Relaxed structures: Fe6AlGe

In Fe6AlGe, one Ge atom in 4 was replaced by Si, Zn or As. All runs used one cell of 32 atoms, in which the atoms and the lattice relaxed.

Si substituting for Ge in Fe6AlGe (P4/mmm), 1 in 4, spin-polarized, relaxed in r2SCAN:
{"group": "I4/mmm", "cell": {"a": 7.276, "c": 14.585}, "sites": [["Al", "4d", 0, 0.5, 0.25], ["Al", "4e", 0, 0, 0.2496], ["Fe", "8f", 0.25, 0.25, 0.25], ["Fe", "8h", 0.2476, 0.2476, 0.5], ["Fe", "16n", 0, 0.2477, 0.3761], ["Fe", "16n", 0, 0.2504, 0.1245], ["Ge", "2a", 0, 0, 0], ["Ge", "4c", 0, 0.5, 0], ["Si", "2b", 0, 0, 0.5]]}

Si substituting for Ge in Fe6AlGe (P4/mmm), 1 in 4, spin-polarized, relaxed in PBEsol:
{"group": "I4/mmm", "cell": {"a": 7.166, "c": 14.389}, "sites": [["Al", "4d", 0, 0.5, 0.25], ["Al", "4e", 0, 0, 0.2496], ["Fe", "8f", 0.25, 0.25, 0.25], ["Fe", "8h", 0.2478, 0.2478, 0.5], ["Fe", "16n", 0, 0.2479, 0.3765], ["Fe", "16n", 0, 0.2504, 0.124], ["Ge", "2a", 0, 0, 0], ["Ge", "4c", 0, 0.5, 0], ["Si", "2b", 0, 0, 0.5]]}

Zn substituting for Ge in Fe6AlGe (P4/mmm), 1 in 4, spin-polarized, relaxed in r2SCAN:
{"group": "I4/mmm", "cell": {"a": 7.285, "c": 14.577}, "sites": [["Al", "4d", 0, 0.5, 0.25], ["Al", "4e", 0, 0, 0.251], ["Fe", "8f", 0.25, 0.25, 0.25], ["Fe", "8h", 0.2495, 0.2495, 0.5], ["Fe", "16n", 0, 0.2493, 0.1253], ["Fe", "16n", 0, 0.2499, 0.3755], ["Ge", "2a", 0, 0, 0], ["Ge", "4c", 0, 0.5, 0], ["Zn", "2b", 0, 0, 0.5]]}

Zn substituting for Ge in Fe6AlGe (P4/mmm), 1 in 4, spin-polarized, relaxed in PBEsol:
{"group": "I4/mmm", "cell": {"a": 7.184, "c": 14.413}, "sites": [["Al", "4d", 0, 0.5, 0.25], ["Al", "4e", 0, 0, 0.251], ["Fe", "8f", 0.25, 0.25, 0.25], ["Fe", "8h", 0.2499, 0.2499, 0.5], ["Fe", "16n", 0, 0.2493, 0.1248], ["Fe", "16n", 0, 0.2501, 0.3759], ["Ge", "2a", 0, 0, 0], ["Ge", "4c", 0, 0.5, 0], ["Zn", "2b", 0, 0, 0.5]]}

As substituting for Ge in Fe6AlGe (P4/mmm), 1 in 4, spin-polarized, relaxed in r2SCAN:
{"group": "I4/mmm", "cell": {"a": 7.3, "c": 14.677}, "sites": [["Al", "4d", 0, 0.5, 0.25], ["Al", "4e", 0, 0, 0.2494], ["As", "2b", 0, 0, 0.5], ["Fe", "8f", 0.25, 0.25, 0.25], ["Fe", "8h", 0.2492, 0.2492, 0], ["Fe", "16n", 0, 0.2502, 0.1248], ["Fe", "16n", 0, 0.2505, 0.3746], ["Ge", "2a", 0, 0, 0], ["Ge", "4c", 0, 0.5, 0]]}

As substituting for Ge in Fe6AlGe (P4/mmm), 1 in 4, spin-polarized, relaxed in PBEsol:
{"group": "I4/mmm", "cell": {"a": 7.172, "c": 14.43}, "sites": [["Al", "4d", 0, 0.5, 0.25], ["Al", "4e", 0, 0, 0.2494], ["As", "2b", 0, 0, 0.5], ["Fe", "8f", 0.25, 0.25, 0.25], ["Fe", "8h", 0.2499, 0.2499, 0], ["Fe", "16n", 0, 0.2501, 0.3754], ["Fe", "16n", 0, 0.2503, 0.1241], ["Ge", "2a", 0, 0, 0], ["Ge", "4c", 0, 0.5, 0]]}
